Relaxed structures from a DFT study of atomic Cl adsorbed on fluorinated monoclinic ZrO2(-111), with 18.0 F per nm²

They can include metastable forms and reference structures, such as a clean host or a free molecule. Learned potentials proposed many of the starting structures, and made any amorphous part.

A slab (ClF48O48Zr36, net moment 1 μB), relaxed in r2SCAN+rVV10 with the first 48 atoms held:
133
Lattice="11.9703 0 0 -4.9808 11.1149 0 0 0 28" pbc="T T F"
F 9.416 1.998 5.005
F 3.769 5.708 5.004
F -1.879 9.416 5
F 6.556 1.361 5.582
F 0.907 5.067 5.582
F 7.224 8.771 5.582
F 2.499 2.95 5.812
F 8.819 6.657 5.812
F 3.168 10.36 5.813
F -0.054 2.424 5.918
F 6.268 6.127 5.92
F 0.618 9.832 5.919
F 1.662 0.015 6.116
F 7.983 3.722 6.116
F 2.332 7.427 6.116
F 10.669 0.321 6.457
F 5.018 4.027 6.457
F -0.633 7.733 6.457
Zr 9.733 2.516 6.792
Zr 4.082 6.221 6.792
Zr -1.568 9.925 6.79
O 4.276 0.652 6.855
O -1.375 4.358 6.854
O 4.945 8.062 6.856
Zr 6.382 0.217 7.083
Zr 0.731 3.923 7.081
Zr 7.05 7.628 7.082
Zr 3.832 2.529 7.253
Zr -1.818 6.235 7.253
Zr 4.502 9.94 7.253
F 8.421 0.907 7.529
F 2.77 4.612 7.528
F -2.88 8.319 7.529
Zr 0.495 0.382 7.725
Zr 6.815 4.087 7.724
Zr 1.165 7.793 7.724
F 1.828 2.098 7.913
F 8.149 5.802 7.914
F 2.499 9.507 7.915
O 5.924 2.207 7.965
O 0.273 5.912 7.965
O 6.593 9.617 7.966
O -0.662 2.122 8.224
O 5.658 5.827 8.225
O 0.008 9.533 8.225
O 8.57 3.279 8.473
O 2.92 6.984 8.473
O -2.73 10.69 8.473
O 3.852 2.965 9.211
O -1.796 6.666 9.198
O 4.521 10.379 9.195
O 6.651 0.25 9.516
O 1.017 3.95 9.533
O 7.323 7.647 9.506
O 0.224 0.291 9.839
O 6.542 3.995 9.842
O 0.896 7.694 9.84
Zr 5.55 2.026 10.147
Zr -0.092 5.723 10.128
Zr 6.226 9.429 10.123
O 4.249 0.462 10.32
Zr -0.278 2.366 10.338
O -1.398 4.168 10.305
Zr 6.038 6.067 10.336
O 4.917 7.873 10.302
Zr 0.385 9.775 10.331
Zr 8.607 3.542 10.544
Zr 2.961 7.25 10.535
Zr -2.696 10.942 10.541
O 9.726 1.74 10.564
O 4.072 5.443 10.567
O -1.579 9.14 10.556
Zr 8.423 0.184 10.742
Zr -2.88 7.585 10.745
Zr 2.788 3.874 10.782
O 1.789 1.899 11.039
O 8.104 5.611 11.03
O 2.447 9.324 11.022
O 7.326 1.966 11.369
O 1.68 5.662 11.394
O -3.989 9.36 11.357
O 4.47 2.925 11.733
O -1.171 6.635 11.68
O 5.142 10.338 11.676
O -0.245 2.632 12.399
O 6.089 6.366 12.394
O 0.41 10.031 12.398
O 2.633 0.021 12.652
O 8.98 3.792 12.663
O 3.314 7.503 12.653
O 2.388 3.681 12.946
O -3.242 7.405 12.895
O 3.077 11.107 12.89
F 0.166 0.102 12.961
F 6.492 3.825 12.971
F 0.847 7.524 12.953
Zr 1.51 1.802 13.135
Zr 7.833 5.535 13.139
Zr 2.178 9.248 13.132
F 5.594 1.261 13.366
F -0.086 4.996 13.364
F 6.222 8.7 13.353
Zr -1.154 7.073 13.63
Zr 5.162 10.773 13.624
Zr 4.515 3.37 13.709
Zr 1.971 5.715 13.711
Zr 7.624 1.979 13.796
Zr -3.695 9.395 13.782
O 4.059 5.277 13.861
O 9.736 1.545 13.983
O -1.593 8.949 14.03
Zr -1.398 3.394 14.105
Zr 4.915 7.109 14.093
Zr -0.738 10.791 14.093
F 3.335 1.775 14.33
F -2.354 5.587 14.429
F 3.967 9.274 14.423
F 6.639 5.854 14.747
F 0.369 2.197 14.758
F 1.023 9.596 14.752
F 8.466 3.436 14.995
F 2.785 7.127 14.971
F -2.913 10.867 14.979
F 5.98 2.891 15.053
F 0.19 6.688 15.058
F 6.501 10.359 15.065
F 7.522 0.788 15.28
F 1.769 4.615 15.306
F 8.091 8.227 15.271
F 4.579 0.206 15.878
F -1.041 3.931 15.881
F 5.244 7.588 15.887
Cl 3.696 3.772 16.469

A slab (ClF48O48Zr36, net moment 1 μB), relaxed in r2SCAN+rVV10 with the first 48 atoms held:
133
Lattice="11.9703 0 0 -4.9808 11.1149 0 0 0 28" pbc="T T F"
F 9.416 1.998 5.005
F 3.769 5.708 5.004
F -1.879 9.416 5
F 6.556 1.361 5.582
F 0.907 5.067 5.582
F 7.224 8.771 5.582
F 2.499 2.95 5.812
F 8.819 6.657 5.812
F 3.168 10.36 5.813
F -0.054 2.424 5.918
F 6.268 6.127 5.92
F 0.618 9.832 5.919
F 1.662 0.015 6.116
F 7.983 3.722 6.116
F 2.332 7.427 6.116
F 10.669 0.321 6.457
F 5.018 4.027 6.457
F -0.633 7.733 6.457
Zr 9.733 2.516 6.792
Zr 4.082 6.221 6.792
Zr -1.568 9.925 6.79
O 4.276 0.652 6.855
O -1.375 4.358 6.854
O 4.945 8.062 6.856
Zr 6.382 0.217 7.083
Zr 0.731 3.923 7.081
Zr 7.05 7.628 7.082
Zr 3.832 2.529 7.253
Zr -1.818 6.235 7.253
Zr 4.502 9.94 7.253
F 8.421 0.907 7.529
F 2.77 4.612 7.528
F -2.88 8.319 7.529
Zr 0.495 0.382 7.725
Zr 6.815 4.087 7.724
Zr 1.165 7.793 7.724
F 1.828 2.098 7.913
F 8.149 5.802 7.914
F 2.499 9.507 7.915
O 5.924 2.207 7.965
O 0.273 5.912 7.965
O 6.593 9.617 7.966
O -0.662 2.122 8.224
O 5.658 5.827 8.225
O 0.008 9.533 8.225
O 8.57 3.279 8.473
O 2.92 6.984 8.473
O -2.73 10.69 8.473
O 3.843 2.969 9.194
O -1.798 6.689 9.198
O 4.513 10.382 9.214
O 6.65 0.185 9.503
O 1.018 3.946 9.51
O 7.324 7.666 9.514
O 0.24 0.301 9.824
O 6.531 4.012 9.834
O 0.891 7.698 9.835
Zr 5.594 1.997 10.101
Zr -0.118 5.733 10.138
Zr 6.222 9.441 10.126
O 4.246 0.453 10.268
Zr -0.302 2.352 10.29
O -1.387 4.151 10.297
Zr 6.039 6.077 10.324
O 4.905 7.878 10.295
Zr 0.395 9.775 10.325
Zr 2.953 7.249 10.532
Zr -2.683 10.959 10.537
O 9.754 1.736 10.592
Zr 8.589 3.523 10.579
O 4.065 5.425 10.598
O -1.558 9.158 10.601
Zr 2.775 3.859 10.727
Zr 8.422 0.18 10.837
Zr -2.877 7.598 10.759
O 8.08 5.642 11.009
O 1.728 1.927 11.096
O 2.416 9.289 11.079
O 7.342 1.952 11.183
O 1.645 5.655 11.386
O -3.952 9.397 11.358
O 4.48 2.831 11.683
O -1.195 6.619 11.695
O 5.229 10.365 11.69
O 6.073 6.399 12.383
O 0.455 10.213 12.444
O -0.282 2.636 12.462
O 3.32 7.425 12.64
O 2.769 0.137 12.662
O 9.088 3.988 12.659
O 2.448 3.699 12.909
O -3.246 7.448 12.938
F 0.279 0.129 12.999
F 6.46 3.926 13.018
F 0.766 7.554 13.012
O 3.166 10.948 12.954
Zr 7.825 5.539 13.119
Zr 1.575 1.828 13.217
Zr 2.227 9.202 13.204
F 6.316 8.717 13.394
F -0.11 5.061 13.485
Zr 4.559 3.424 13.566
O 10.13 1.602 13.695
Zr 2.009 5.748 13.665
Zr -1.23 7.097 13.681
Zr 5.183 10.762 13.651
F 5.806 1.494 13.794
Zr -3.646 9.439 13.845
O 4.057 5.303 13.987
O -1.534 9.047 13.988
Zr -0.644 10.862 14.016
Zr -1.486 3.49 14.11
Zr 4.965 7.107 14.077
F 3.414 1.886 14.423
F 4.088 9.111 14.385
F -2.45 5.588 14.544
F 0.515 2.422 14.796
F 6.718 5.979 14.767
F 1.032 9.711 14.805
F 2.501 7.342 14.867
F 8.059 3.069 14.975
F -2.77 10.958 15.006
F 6.625 10.358 15.078
F 1.756 4.771 15.274
F -0.153 6.848 15.268
F 8.247 8.294 15.357
F 5.423 3.345 15.486
F 5.109 0.57 15.911
Zr 6.794 1.82 15.851
F 5.077 7.392 15.946
F -1.519 3.569 16.001
Cl 8.682 0.267 16.05
F 6.764 2.274 17.654

A slab (ClF48O48Zr36, net moment 1 μB), relaxed in r2SCAN+rVV10 with the first 48 atoms held:
133
Lattice="11.9703 0 0 -4.9808 11.1149 0 0 0 28" pbc="T T F"
F 9.42 2 5
F 3.77 5.71 5
F -1.88 9.42 5
F 6.56 1.36 5.58
F 0.91 5.07 5.58
F 7.22 8.77 5.58
F 2.5 2.95 5.81
F 8.82 6.66 5.81
F 3.17 10.36 5.81
F -0.05 2.42 5.92
F 6.27 6.13 5.92
F 0.62 9.83 5.92
F 1.66 0.02 6.12
F 7.98 3.72 6.12
F 2.33 7.43 6.12
F 10.67 0.32 6.46
F 5.02 4.03 6.46
F -0.63 7.73 6.46
Zr 9.73 2.52 6.79
O -1.38 4.36 6.85
Zr 4.08 6.22 6.79
Zr -1.57 9.93 6.79
O 4.28 0.65 6.86
O 4.94 8.06 6.86
Zr 6.38 0.22 7.08
Zr 0.73 3.92 7.08
Zr 7.05 7.63 7.08
Zr 3.83 2.53 7.25
Zr -1.82 6.24 7.25
Zr 4.5 9.94 7.25
F 8.42 0.91 7.53
F 2.77 4.61 7.53
F -2.88 8.32 7.53
Zr 0.5 0.38 7.72
Zr 6.82 4.09 7.72
Zr 1.16 7.79 7.72
F 1.83 2.1 7.91
F 8.15 5.8 7.91
F 2.5 9.51 7.92
O 5.92 2.21 7.96
O 0.27 5.91 7.96
O 6.59 9.62 7.97
O -0.66 2.12 8.22
O 5.66 5.83 8.22
O 0.01 9.53 8.22
O 8.57 3.28 8.47
O 2.92 6.98 8.47
O -2.73 10.69 8.47
O 3.85 2.969 9.191
O -1.799 6.672 9.208
O 4.523 10.372 9.197
O 6.651 0.24 9.503
O 0.999 3.954 9.511
O 7.337 7.656 9.53
O 0.228 0.284 9.839
O 6.544 3.996 9.836
O 0.89 7.699 9.839
Zr 5.556 2.021 10.119
Zr -0.102 5.731 10.144
Zr 6.226 9.429 10.128
O 4.246 0.464 10.298
Zr -0.286 2.365 10.326
O -1.403 4.166 10.316
Zr 6.041 6.071 10.334
O 4.922 7.873 10.303
Zr 0.387 9.773 10.331
Zr 8.603 3.532 10.54
Zr 2.956 7.246 10.539
Zr -2.69 10.956 10.535
O 9.72 1.731 10.552
O 4.075 5.444 10.561
O -1.579 9.149 10.562
Zr 8.419 0.175 10.742
Zr 2.772 3.89 10.739
Zr -2.863 7.579 10.78
O 1.776 1.916 11.019
O 8.108 5.604 11.036
O 2.452 9.316 11.026
O 7.311 1.951 11.354
O 1.674 5.67 11.364
O -3.97 9.367 11.393
O 4.472 2.929 11.672
O -1.182 6.629 11.73
O 5.148 10.342 11.679
O -0.261 2.622 12.395
O 6.074 6.338 12.396
O 0.438 10.072 12.39
O 8.952 3.726 12.649
O 2.643 0.096 12.651
O 3.328 7.496 12.66
O 2.406 3.698 12.887
O -3.264 7.385 12.944
O 3.076 11.111 12.893
F 0.176 0.115 12.952
F 6.485 3.807 12.958
F 0.84 7.53 12.967
Zr 1.507 1.841 13.128
Zr 7.828 5.507 13.133
Zr 2.182 9.24 13.135
F 5.551 1.291 13.35
F -0.058 4.966 13.362
F 6.232 8.702 13.361
Zr 4.491 3.363 13.621
Zr 5.164 10.779 13.628
Zr -1.137 7.075 13.706
Zr -3.68 9.42 13.709
Zr 7.604 1.985 13.78
Zr 1.973 5.684 13.792
O -1.593 8.982 13.854
O 9.706 1.54 14.028
O 4.085 5.25 13.98
Zr -1.409 3.382 14.091
Zr 4.921 7.099 14.102
Zr -0.736 10.814 14.089
F -2.317 5.48 14.328
F 3.296 1.866 14.421
F 3.964 9.291 14.426
F 0.352 2.187 14.749
F 0.986 9.557 14.743
F 6.687 5.902 14.755
F 8.386 3.458 14.976
F 0.329 6.595 15.05
F 2.815 7.141 14.992
F -2.864 10.829 14.97
F 5.831 2.949 15.061
F 6.509 10.392 15.057
F 7.42 0.818 15.269
F 1.871 4.494 15.276
F 8.087 8.318 15.303
F 4.575 0.178 15.883
F -1.072 3.912 15.875
F 5.278 7.637 15.877
Cl -1.952 7.486 16.461
